Relaxed structures from a DFT study of C2H5 adsorbed on hydroxylated α-Al2O3(0001), with 15.3 bridging OH per nm²

They can include metastable forms and reference structures, such as a clean host or a free molecule. Learned potentials proposed many of the starting structures, and made any amorphous part.

The free adsorbate (C2H5, net moment 1 μB), relaxed in r2SCAN+rVV10:
7
C2H5
C -0.609 -0.071 -0.083
C 0.838 0.118 0.167
H -1.054 -0.778 0.619
H -0.801 -0.472 -1.089
H -1.16 0.869 -0.018
H 1.338 1.029 -0.132
H 1.449 -0.694 0.535

A slab (Al49C2H26O84, net moment 1 μB), relaxed in r2SCAN+rVV10 with the first 35 atoms held:
161
Lattice="12.5758 0 0 -6.2879 10.891 0 0 0 28" pbc="T T F"
Al 0.001 0 5
Al 8.085 1.556 5
Al 3.594 3.112 5
Al -0.897 4.668 5
Al 7.187 6.224 5
Al 2.696 7.78 5
Al -1.796 9.335 5
O 11.002 0.59 5.137
O 1.299 1.069 5.137
O 3.871 1.453 5.137
O 6.511 2.146 5.137
O 9.383 2.625 5.137
O -0.621 3.009 5.137
O 2.019 3.702 5.137
O 4.892 4.181 5.137
O 7.464 4.565 5.137
O -2.472 5.258 5.137
O 0.401 5.737 5.137
O 2.972 6.121 5.137
O 5.612 6.814 5.137
O -4.091 7.293 5.137
O -1.519 7.677 5.137
O 1.121 8.369 5.137
O 3.994 8.848 5.137
O 6.565 9.233 5.137
O -3.37 9.925 5.137
O -0.498 10.404 5.137
O 2.074 10.789 5.137
Al 5.391 1.038 6.002
Al 0.899 2.594 6.002
Al 8.984 4.149 6.002
Al 4.492 5.705 6.002
Al 0.001 7.261 6.002
Al -4.49 8.817 6.002
Al 3.594 10.373 6.002
Al 2.696 0.519 6.281
Al 10.78 2.075 6.281
Al 6.289 3.631 6.281
Al 1.797 5.187 6.281
Al -2.694 6.743 6.281
Al 5.39 8.299 6.281
Al 0.899 9.854 6.281
O 4.275 0.065 7.281
O 6.789 0.559 7.278
O 9.598 0.933 7.279
O -0.216 1.621 7.281
O 2.297 2.115 7.279
O 5.106 2.489 7.279
O 7.868 3.177 7.281
O 10.382 3.671 7.278
O 0.615 4.045 7.279
O 3.377 4.732 7.281
O 5.89 5.226 7.278
O 8.7 5.6 7.279
O -1.114 6.289 7.281
O 1.399 6.782 7.279
O 4.208 7.155 7.278
O 6.97 7.845 7.28
O -3.092 8.338 7.278
O -0.283 8.712 7.279
O 2.478 9.401 7.279
O 4.992 9.895 7.278
O -4.774 10.268 7.279
Al 8.086 1.554 8.151
Al 3.594 3.11 8.151
Al -0.897 4.666 8.151
Al 7.187 6.222 8.15
Al 2.696 7.778 8.151
Al -1.795 9.334 8.151
Al -6.287 10.89 8.151
Al 5.387 1.038 8.611
Al 0.896 2.594 8.612
Al 8.981 4.15 8.611
Al 4.488 5.706 8.611
Al -0.002 7.261 8.612
Al -4.494 8.818 8.611
Al 3.591 10.373 8.611
O 8.36 0.121 9.463
O 11.186 0.48 9.466
O 1.112 0.964 9.467
O 3.869 1.676 9.464
O 6.694 2.034 9.468
O 9.196 2.521 9.466
O -0.622 3.232 9.465
O 2.203 3.589 9.469
O 4.705 4.076 9.466
O 7.462 4.788 9.463
O -2.288 5.145 9.468
O 0.214 5.632 9.467
O 2.97 6.343 9.464
O 5.796 6.699 9.467
O 8.3 7.187 9.464
O -1.521 7.9 9.464
O 1.304 8.257 9.469
O 3.805 8.742 9.461
O 6.563 9.456 9.462
O -3.187 9.812 9.47
O -0.685 10.3 9.467
Al 2.695 0.517 10.387
Al 10.781 2.072 10.386
Al 6.289 3.63 10.385
Al 1.798 5.185 10.387
Al -2.693 6.741 10.385
Al 5.387 8.295 10.386
Al 0.9 9.852 10.386
Al 12.553 0.016 10.723
Al 8.062 1.576 10.721
Al 3.571 3.132 10.723
Al -0.92 4.687 10.722
Al 7.165 6.244 10.72
Al 2.675 7.799 10.723
Al -1.819 9.355 10.723
O 6.938 0.443 11.611
H 4.822 0.6 11.65
O 9.602 1.102 11.57
O -0.423 1.538 11.633
O 2.447 1.998 11.612
O 5.113 2.656 11.568
O 7.662 3.098 11.629
O -2.043 3.554 11.612
H 8.416 3.712 11.647
O 0.621 4.21 11.569
O 3.171 4.654 11.63
O 6.043 5.111 11.614
O 8.707 5.766 11.567
O -1.32 6.209 11.629
O 1.549 6.666 11.612
H -0.566 6.822 11.648
O 4.214 7.326 11.571
O 6.766 7.766 11.62
O -2.94 8.221 11.615
H 7.513 8.389 11.633
O -0.277 8.879 11.568
O 2.273 9.322 11.628
O 5.127 9.78 11.59
H 3.03 9.932 11.645
O -4.769 10.433 11.568
O -2.219 10.877 11.63
H 0.331 2.151 11.651
H 3.921 5.271 11.653
H 7.341 0.154 12.433
H 2.848 1.709 12.435
H -1.64 3.267 12.434
H 6.454 4.814 12.43
H 1.952 6.382 12.435
H -2.527 7.927 12.431
H 9.764 1.374 12.473
H 5.279 2.919 12.473
H 0.789 4.476 12.473
H 8.876 6.029 12.471
H 4.388 7.616 12.47
H -0.11 9.142 12.473
H 5.446 9.496 12.45
H -4.611 10.696 12.474
H 7.248 8.873 14.03
H 5.367 7.286 14.429
H 6.239 10.259 14.502
C 5.259 8.351 14.599
C 6.462 9.209 14.711
H 4.276 8.728 14.851
H 6.885 9.18 15.726

A slab (Al49C2H26O84, net moment 1 μB), relaxed in r2SCAN+rVV10 with the first 35 atoms held:
161
Lattice="12.5758 0 0 -6.2879 10.891 0 0 0 28" pbc="T T F"
Al 0.001 0 5
Al 8.085 1.556 5
Al 3.594 3.112 5
Al -0.897 4.668 5
Al 7.187 6.224 5
Al 2.696 7.78 5
Al -1.796 9.335 5
O 11.002 0.59 5.137
O 1.299 1.069 5.137
O 3.871 1.453 5.137
O 6.511 2.146 5.137
O 9.383 2.625 5.137
O -0.621 3.009 5.137
O 2.019 3.702 5.137
O 4.892 4.181 5.137
O 7.464 4.565 5.137
O -2.472 5.258 5.137
O 0.401 5.737 5.137
O 2.972 6.121 5.137
O 5.612 6.814 5.137
O -4.091 7.293 5.137
O -1.519 7.677 5.137
O 1.121 8.369 5.137
O 3.994 8.848 5.137
O 6.565 9.233 5.137
O -3.37 9.925 5.137
O -0.498 10.404 5.137
O 2.074 10.789 5.137
Al 5.391 1.038 6.002
Al 0.899 2.594 6.002
Al 8.984 4.149 6.002
Al 4.492 5.705 6.002
Al 0.001 7.261 6.002
Al -4.49 8.817 6.002
Al 3.594 10.373 6.002
Al 2.696 0.519 6.281
Al 10.78 2.075 6.281
Al 6.289 3.631 6.281
Al 1.797 5.187 6.281
Al -2.694 6.743 6.281
Al 5.39 8.298 6.281
Al 0.899 9.854 6.281
O 4.275 0.066 7.281
O 6.789 0.559 7.278
O 9.597 0.933 7.279
O -0.216 1.621 7.281
O 2.297 2.115 7.279
O 5.106 2.489 7.279
O 7.868 3.177 7.28
O 10.382 3.671 7.278
O 0.615 4.045 7.279
O 3.377 4.733 7.281
O 5.89 5.226 7.278
O 8.7 5.6 7.279
O -1.114 6.289 7.281
O 1.399 6.783 7.279
O 4.208 7.156 7.279
O 6.97 7.845 7.28
O -3.092 8.338 7.278
O -0.283 8.712 7.279
O 2.478 9.401 7.28
O 4.992 9.895 7.278
O -4.774 10.268 7.279
Al 8.086 1.555 8.15
Al 3.594 3.11 8.151
Al -0.897 4.666 8.151
Al 7.187 6.222 8.151
Al 2.697 7.779 8.152
Al -1.795 9.334 8.151
Al -6.286 10.889 8.151
Al 5.387 1.038 8.611
Al 0.896 2.594 8.612
Al 8.98 4.151 8.611
Al 4.488 5.706 8.611
Al -0.002 7.262 8.612
Al -4.494 8.818 8.611
Al 3.591 10.373 8.611
O 8.361 0.121 9.464
O 11.185 0.481 9.466
O 1.112 0.965 9.468
O 3.868 1.676 9.464
O 6.694 2.034 9.468
O 9.196 2.521 9.466
O -0.622 3.232 9.465
O 2.203 3.589 9.469
O 4.705 4.076 9.466
O 7.462 4.789 9.463
O -2.288 5.145 9.469
O 0.214 5.632 9.467
O 2.971 6.343 9.465
O 5.795 6.701 9.466
O 8.299 7.188 9.465
O -1.521 7.9 9.464
O 1.304 8.257 9.47
O 3.804 8.741 9.461
O 6.564 9.456 9.46
O -3.187 9.813 9.469
O -0.684 10.3 9.466
Al 2.696 0.517 10.387
Al 10.78 2.072 10.386
Al 6.288 3.631 10.386
Al 1.798 5.185 10.387
Al -2.694 6.741 10.386
Al 5.389 8.296 10.385
Al 0.9 9.853 10.386
Al 12.554 0.016 10.722
Al 8.061 1.578 10.72
Al 3.571 3.132 10.723
Al -0.92 4.688 10.722
Al 7.164 6.246 10.722
Al 2.675 7.799 10.724
Al -1.818 9.355 10.722
O 6.937 0.444 11.61
H 4.822 0.601 11.649
O 9.6 1.104 11.572
O -0.424 1.536 11.635
O 2.446 1.998 11.612
O 5.112 2.655 11.568
O 7.661 3.098 11.629
O -2.042 3.554 11.612
H 8.412 3.715 11.649
O 0.621 4.211 11.57
O 3.171 4.654 11.63
O 6.039 5.112 11.608
O 8.705 5.766 11.568
O -1.321 6.209 11.629
O 1.549 6.667 11.613
H -0.567 6.823 11.65
O 4.213 7.327 11.574
O 6.761 7.765 11.624
O -2.941 8.222 11.612
O -0.276 8.879 11.569
O 2.275 9.324 11.629
O 5.128 9.779 11.581
H 3.033 9.935 11.635
O -4.769 10.431 11.567
O -2.219 10.876 11.629
H 0.331 2.15 11.654
H 3.923 5.27 11.652
H 7.507 8.388 11.652
H 7.338 0.158 12.433
H 2.847 1.71 12.435
H -1.639 3.268 12.435
H 6.433 4.829 12.437
H 1.956 6.378 12.434
H -2.538 7.932 12.434
H 5.437 9.493 12.446
H 9.751 1.391 12.472
H 5.28 2.917 12.473
H 0.787 4.478 12.473
H 8.871 6.031 12.472
H 4.391 7.611 12.473
H -0.113 9.145 12.473
H -4.603 10.686 12.474
H 11.182 0.246 14.102
H 3.331 10.306 14.113
H 6.064 8.989 14.644
C 4.984 9.066 14.645
C 4.299 10.379 14.617
H 4.426 8.159 14.844
H 4.102 10.752 15.633

A slab (Al49C2H26O84, net moment 1 μB), relaxed in r2SCAN+rVV10 with the first 35 atoms held:
161
Lattice="12.5758 0 0 -6.2879 10.891 0 0 0 28" pbc="T T F"
Al 0.001 0 5
Al 8.085 1.556 5
Al 3.594 3.112 5
Al -0.897 4.668 5
Al 7.187 6.224 5
Al 2.696 7.78 5
Al -1.796 9.335 5
O 11.002 0.59 5.137
O 1.299 1.069 5.137
O 3.871 1.453 5.137
O 6.511 2.146 5.137
O 9.383 2.625 5.137
O -0.621 3.009 5.137
O 2.019 3.702 5.137
O 4.892 4.181 5.137
O 7.464 4.565 5.137
O -2.472 5.258 5.137
O 0.401 5.737 5.137
O 2.972 6.121 5.137
O 5.612 6.814 5.137
O -4.091 7.293 5.137
O -1.519 7.677 5.137
O 1.121 8.369 5.137
O 3.994 8.848 5.137
O 6.565 9.233 5.137
O -3.37 9.925 5.137
O -0.498 10.404 5.137
O 2.074 10.789 5.137
Al 5.391 1.038 6.002
Al 0.899 2.594 6.002
Al 8.984 4.149 6.002
Al 4.492 5.705 6.002
Al 0.001 7.261 6.002
Al -4.49 8.817 6.002
Al 3.594 10.373 6.002
Al 2.696 0.519 6.281
Al 10.78 2.075 6.281
Al 6.289 3.631 6.281
Al 1.797 5.187 6.281
Al -2.694 6.743 6.281
Al 5.39 8.298 6.281
Al 0.899 9.854 6.281
O 4.275 0.065 7.281
O 6.789 0.559 7.278
O 9.598 0.933 7.279
O -0.216 1.621 7.281
O 2.297 2.115 7.278
O 5.106 2.489 7.278
O 7.869 3.177 7.28
O 10.382 3.671 7.278
O 0.615 4.045 7.279
O 3.376 4.733 7.28
O 5.89 5.227 7.277
O 8.7 5.601 7.279
O -1.114 6.289 7.281
O 1.399 6.783 7.279
O 4.208 7.157 7.279
O 6.97 7.845 7.281
O -3.092 8.338 7.279
O -0.283 8.712 7.279
O 2.479 9.401 7.28
O 4.992 9.894 7.279
O -4.775 10.268 7.279
Al 8.086 1.554 8.151
Al 3.595 3.111 8.151
Al -0.897 4.666 8.151
Al 7.188 6.222 8.151
Al 2.696 7.778 8.15
Al -1.795 9.334 8.151
Al -6.286 10.89 8.151
Al 5.387 1.038 8.611
Al 0.896 2.594 8.611
Al 8.98 4.15 8.611
Al 4.489 5.706 8.611
Al -0.003 7.262 8.611
Al -4.494 8.817 8.612
Al 3.591 10.374 8.612
O 8.36 0.121 9.464
O 11.186 0.477 9.469
O 1.112 0.965 9.467
O 3.868 1.676 9.464
O 6.694 2.033 9.467
O 9.197 2.52 9.466
O -0.622 3.233 9.464
O 2.202 3.589 9.469
O 4.703 4.075 9.461
O 7.462 4.788 9.461
O -2.288 5.146 9.468
O 0.214 5.632 9.466
O 2.971 6.345 9.464
O 5.796 6.703 9.467
O 8.298 7.188 9.468
O -1.521 7.9 9.464
O 1.304 8.258 9.468
O 3.807 8.744 9.467
O 6.564 9.455 9.465
O -3.187 9.813 9.469
O -0.685 10.3 9.466
Al 2.696 0.518 10.387
Al 10.781 2.073 10.386
Al 6.287 3.628 10.386
Al 1.797 5.185 10.385
Al -2.693 6.741 10.387
Al 5.391 8.296 10.387
Al 0.899 9.854 10.387
Al 12.554 0.02 10.722
Al 8.062 1.578 10.722
Al 3.574 3.131 10.723
Al -0.92 4.688 10.722
Al 7.165 6.241 10.722
Al 2.672 7.801 10.721
Al -1.819 9.357 10.723
O 6.938 0.444 11.609
O 9.604 1.099 11.568
O -0.422 1.541 11.629
O 2.448 2 11.613
O 5.112 2.661 11.572
O 7.663 3.099 11.625
O -2.043 3.554 11.611
H 8.412 3.718 11.646
O 0.622 4.212 11.569
O 3.172 4.657 11.626
O 6.031 5.112 11.591
H 3.929 5.269 11.632
O 8.706 5.765 11.568
O -1.32 6.209 11.629
O 1.547 6.668 11.609
H -0.568 6.824 11.649
O 4.212 7.324 11.572
O 6.763 7.761 11.633
O -2.943 8.222 11.611
O -0.277 8.879 11.569
O 2.272 9.321 11.629
O 5.143 9.777 11.612
H 3.023 9.938 11.65
O -4.768 10.435 11.569
O -2.219 10.878 11.63
H 4.821 0.604 11.652
H 0.331 2.155 11.65
H 7.517 8.375 11.653
H 7.331 0.162 12.438
H 2.857 1.711 12.433
H -1.641 3.266 12.434
H 6.372 4.811 12.437
H 1.946 6.384 12.435
H -2.543 7.935 12.436
H 5.545 9.491 12.435
H 9.771 1.361 12.472
H 5.276 2.942 12.477
H 0.784 4.478 12.473
H 8.873 6.022 12.474
H 4.371 7.599 12.474
H -0.11 9.141 12.473
H -4.602 10.701 12.473
H 4.021 5.237 14.04
H 5.583 6.019 14.313
H 6.651 3.78 14.523
C 5.577 3.892 14.605
C 4.924 5.221 14.66
H 5 2.994 14.793
H 4.611 5.472 15.683

A slab (Al49C2H26O84, net moment 1 μB), relaxed in r2SCAN+rVV10 with the first 35 atoms held:
161
Lattice="12.5758 0 0 -6.2879 10.891 0 0 0 28" pbc="T T F"
Al 0.001 0 5
Al 8.085 1.556 5
Al 3.594 3.112 5
Al -0.897 4.668 5
Al 7.187 6.224 5
Al 2.696 7.78 5
Al -1.796 9.335 5
O 11.002 0.59 5.137
O 1.299 1.069 5.137
O 3.871 1.453 5.137
O 6.511 2.146 5.137
O 9.383 2.625 5.137
O -0.621 3.009 5.137
O 2.019 3.702 5.137
O 4.892 4.181 5.137
O 7.464 4.565 5.137
O -2.472 5.258 5.137
O 0.401 5.737 5.137
O 2.972 6.121 5.137
O 5.612 6.814 5.137
O -4.091 7.293 5.137
O -1.519 7.677 5.137
O 1.121 8.369 5.137
O 3.994 8.848 5.137
O 6.565 9.233 5.137
O -3.37 9.925 5.137
O -0.498 10.404 5.137
O 2.074 10.789 5.137
Al 5.391 1.038 6.002
Al 0.899 2.594 6.002
Al 8.984 4.149 6.002
Al 4.492 5.705 6.002
Al 0.001 7.261 6.002
Al -4.49 8.817 6.002
Al 3.594 10.373 6.002
Al 2.696 0.519 6.281
Al 10.78 2.075 6.281
Al 6.289 3.631 6.281
Al 1.797 5.187 6.281
Al -2.694 6.742 6.281
Al 5.39 8.298 6.281
Al 0.899 9.854 6.281
O 4.276 0.066 7.281
O 6.789 0.559 7.278
O 9.598 0.933 7.279
O -0.216 1.621 7.281
O 2.298 2.115 7.278
O 5.106 2.489 7.279
O 7.868 3.177 7.281
O 10.382 3.67 7.278
O 0.615 4.045 7.279
O 3.377 4.733 7.281
O 5.89 5.227 7.279
O 8.699 5.6 7.278
O -1.114 6.288 7.28
O 1.399 6.783 7.278
O 4.208 7.156 7.279
O 6.97 7.845 7.28
O -3.093 8.339 7.278
O -0.283 8.713 7.278
O 2.479 9.401 7.28
O 4.992 9.894 7.279
O -4.775 10.268 7.279
Al 0.002 -0.001 8.15
Al 8.086 1.555 8.152
Al 3.595 3.11 8.151
Al -0.897 4.666 8.151
Al 7.188 6.222 8.151
Al 2.696 7.778 8.151
Al -1.795 9.334 8.15
Al 5.387 1.038 8.612
Al 0.896 2.595 8.612
Al 8.98 4.15 8.612
Al 4.489 5.706 8.612
Al -0.002 7.261 8.611
Al -4.493 8.817 8.611
Al 3.59 10.374 8.611
O 8.36 0.121 9.464
O 11.185 0.479 9.467
O 1.113 0.965 9.467
O 3.869 1.676 9.465
O 6.694 2.034 9.469
O 9.196 2.52 9.466
O -0.623 3.232 9.463
O 2.203 3.589 9.469
O 4.705 4.076 9.467
O 7.462 4.788 9.465
O -2.289 5.145 9.467
O 0.214 5.632 9.465
O 2.971 6.344 9.464
O 5.795 6.701 9.469
O 8.296 7.186 9.463
O -1.521 7.9 9.46
O 1.305 8.257 9.468
O 3.807 8.744 9.466
O 6.565 9.457 9.465
O -3.188 9.815 9.468
O -0.684 10.299 9.467
Al 2.696 0.517 10.387
Al 10.78 2.075 10.387
Al 6.289 3.63 10.388
Al 1.797 5.185 10.387
Al -2.694 6.74 10.387
Al 5.389 8.297 10.386
Al 0.9 9.852 10.388
Al 12.552 0.021 10.719
Al 8.062 1.576 10.723
Al 3.572 3.132 10.722
Al -0.92 4.69 10.722
Al 7.166 6.244 10.723
Al 2.673 7.799 10.722
Al -1.816 9.351 10.72
O 6.937 0.443 11.61
O 9.603 1.099 11.568
O -0.424 1.542 11.629
O 2.45 1.997 11.614
H 0.326 2.161 11.649
O 5.113 2.656 11.57
O 7.662 3.098 11.629
O -2.046 3.556 11.607
O 0.621 4.21 11.568
O 3.17 4.653 11.629
O 6.041 5.113 11.613
O 8.705 5.771 11.573
O -1.324 6.209 11.625
O 1.55 6.666 11.611
O 4.215 7.324 11.569
O 6.767 7.771 11.626
O -2.952 8.224 11.585
H 7.52 8.387 11.626
O -0.276 8.876 11.566
O 2.272 9.321 11.629
O 5.14 9.779 11.609
H 3.026 9.935 11.65
O -4.774 10.441 11.58
O -2.218 10.873 11.63
H 4.825 0.595 11.651
H 8.414 3.713 11.651
H 3.923 5.268 11.651
H -0.578 6.831 11.654
H 7.331 0.156 12.437
H 2.857 1.715 12.437
H -1.656 3.276 12.438
H 6.444 4.825 12.436
H 1.947 6.38 12.437
H 5.539 9.495 12.435
H 9.772 1.358 12.473
H 5.279 2.921 12.473
H 0.785 4.474 12.473
H 8.882 6.036 12.477
H 4.377 7.589 12.474
H -2.641 7.946 12.451
H -0.111 9.118 12.476
H -4.644 10.756 12.475
H -2.94 9.759 13.798
H 7.944 7.861 13.886
C -3.827 7.974 14.604
C -3.141 9.28 14.762
H -3.661 7.173 15.313
H -2.197 9.184 15.302
H -3.756 9.988 15.339
